Relaxed point defects in NiTi17N18 (P4/mmm)

Each is one defect in a periodic cell, named by the atoms that it adds and removes. Nearby atoms may have rearranged, and its site needn't be the most stable one. Unless it was free, the lattice is the bulk crystal's, which may come from another functional.

One N vacancy (N35Ni2Ti34), relaxed in r2SCAN:
71
Lattice="0 0 -8.4434 8.9781 -0.0001 -4.2217 -8.978 -8.978 8.4434" pbc="T T T"
N 5.981 -0.001 -10.553
Ti 6.069 -0.001 -8.458
N 4.49 -1.482 -8.442
Ti 2.911 -0.001 -8.427
Ni 0.001 0 -7.55
Ti 1.486 -4.5 -6.331
N 0.001 -2.999 -6.331
N 3.005 -3.004 -6.332
Ti -1.542 -1.544 -6.331
Ti 1.544 -1.544 -6.331
Ti 4.5 -1.486 -6.331
N 2.999 -0.001 -6.331
N 6.003 -0.001 -6.332
Ni 0.001 0 -5.113
Ti 0.001 -6.069 -4.205
N -4.488 -4.489 -4.221
N -1.48 -4.489 -4.221
N 1.482 -4.489 -4.221
Ti -3.027 -3.028 -4.189
Ti 3.029 -3.028 -4.189
Ti 0.001 -2.91 -4.236
N -1.53 -1.531 -4.218
N 1.531 -1.531 -4.218
N 4.49 -1.482 -4.221
Ti 2.911 -0.001 -4.236
Ti 6.069 -0.001 -4.205
Ti -4.498 -7.493 -2.11
Ti -1.542 -7.435 -2.11
N -5.997 -5.999 -2.11
N -3.003 -5.975 -2.11
N 0.001 -5.98 -2.11
Ti -4.488 -4.489 -2.11
Ti -1.485 -4.479 -2.11
Ti 1.486 -4.479 -2.11
N -2.979 -2.98 -2.11
N 0.001 -2.977 -2.11
N 2.981 -2.98 -2.11
Ti 4.48 -1.486 -2.11
Ti -1.419 -1.42 -2.11
Ti 1.421 -1.42 -2.11
N 0.001 0 -2.11
N 2.977 -0.001 -2.11
N -4.488 -7.497 0.001
N -7.446 -7.448 -0.001
N -1.53 -7.448 0.004
Ti 0.001 -6.069 -0.014
Ti -5.95 -5.951 -0.03
Ti -3.027 -5.951 0.032
N -4.488 -4.489 0.001
N -1.48 -4.49 0.001
N 1.482 -4.49 0.001
Ti -3.027 -3.028 -0.03
Ti 3.029 -3.028 -0.03
Ti 0.001 -2.91 0.016
N -1.53 -1.531 -0.001
N 1.532 -1.531 -0.001
Ti -1.419 -7.559 2.112
Ti -4.478 -7.493 2.112
Ti -7.434 -7.435 2.112
N -5.973 -5.975 2.112
N -2.979 -5.999 2.112
N 0.001 -6.002 2.112
Ti -4.488 -4.489 2.112
Ti -1.485 -4.5 2.112
N -3.003 -3.004 2.112
N -4.488 -7.497 4.223
N -7.447 -7.448 4.225
N -1.53 -7.448 4.22
Ti -3.027 -5.951 4.191
Ti -5.95 -5.951 4.254
Ti -7.557 -7.558 6.334
